Relaxed crystal structures

GaAl3O6 (R3), relaxed in r2SCAN:
{"group": "R3", "cell": {"a": 4.816, "c": 13.102}, "sites": [["Ga", "3a", 0, 0, 0.355], ["Al", "3a", 0, 0, 0.1482], ["Al", "3a", 0, 0, 0.644], ["Al", "3a", 0, 0, 0.8488], ["O", "9b", 0.3093, -0.004, 0.2444], ["O", "9b", 0.6926, 0.9847, 0.7473]]}

GaAl(BO3)2 (R-3), relaxed in r2SCANh:
{"group": "R-3", "cell": {"a": 4.505, "c": 13.938}, "sites": [["Ga", "3a", 0, 0, 0], ["Al", "3b", 0, 0, 0.5], ["B", "6c", 0, 0, 0.2482], ["O", "18f", 0.3001, 0.9908, 0.2482]]}

GaCr(BO3)2 (R-3), relaxed in r2SCAN:
{"group": "R-3", "cell": {"a": 4.579, "c": 14.25}, "sites": [["Ga", "3a", 0, 0, 0], ["Cr", "3b", 0, 0, 0.5], ["B", "6c", 0, 0, 0.2504], ["O", "18f", 0.3005, 0.0003, 0.2503]]}

MgGa2Si(BO3)4 (R-3), relaxed in r2SCAN:
{"group": "R-3", "cell": {"a": 4.546, "c": 28.52}, "sites": [["Mg", "3a", 0, 0, 0], ["Si", "3b", 0, 0, 0.5], ["Ga", "6c", 0, 0, 0.2533], ["B", "6c", 0, 0, 0.1305], ["B", "6c", 0, 0, 0.379], ["O", "18f", 0.6808, 0.9693, 0.1303], ["O", "18f", 0.3001, 0.9999, 0.3789]]}

Be3Ga2Hf3O12 (Ia-3d), relaxed in r2SCAN:
{"group": "Ia-3d", "cell": {"a": 11.43}, "sites": [["Hf", "24c", 0.125, 0, 0.25], ["Ga", "16a", 0, 0, 0], ["Be", "24d", 0.375, 0, 0.25], ["O", "96h", 0.0305, 0.0591, 0.6575]]}
